Relaxed point defects in HfMgLu2As4 (I4/mmm)

Each is one defect in a periodic cell, named by the atoms that it adds and removes. Nearby atoms may have rearranged, and its site needn't be the most stable one. Unless it was free, the lattice is the bulk crystal's, which may come from another functional.

One interstitial H atom (As16HHf4Lu8Mg4), relaxed in r2SCAN with the lattice free:
33
Lattice="5.5668 5.5693 0.025 -5.5172 0.0007 11.2335 22.1687 -0.0023 -22.4173" pbc="T T T"
As 19.362 0.031 -16.759
As 22.157 2.797 -16.77
As 19.415 2.82 -14.055
Lu 13.868 0.032 -13.97
As 16.664 0.031 -13.935
As 13.848 0.032 -11.201
Hf 16.628 0.029 -11.176
As 16.627 2.812 -11.166
Mg 19.41 2.816 -11.15
As 11.056 0.032 -8.465
Lu 13.817 0.031 -8.453
Lu 16.631 2.811 -8.356
As 13.848 2.815 -8.252
As 8.341 0.034 -5.575
Mg 11.032 0.03 -5.647
Hf 8.268 2.729 -5.556
As 11.072 2.834 -5.561
Hf 13.833 2.909 -5.53
Mg 5.684 0.03 -5.42
As 8.331 2.815 -2.847
Lu 2.792 0.033 -2.716
As 5.56 0.032 -2.672
Lu 11.115 2.81 -2.743
As 2.761 0.033 0.043
Hf 5.541 0.03 0.045
As 5.543 2.818 0.042
Mg 8.326 2.818 0.059
As -0.029 0.033 2.746
Lu 2.755 0.033 2.82
Lu 5.546 2.822 2.852
As 2.763 2.82 2.956
H -1.612 0.044 4.623
Lu 0.031 2.825 8.464
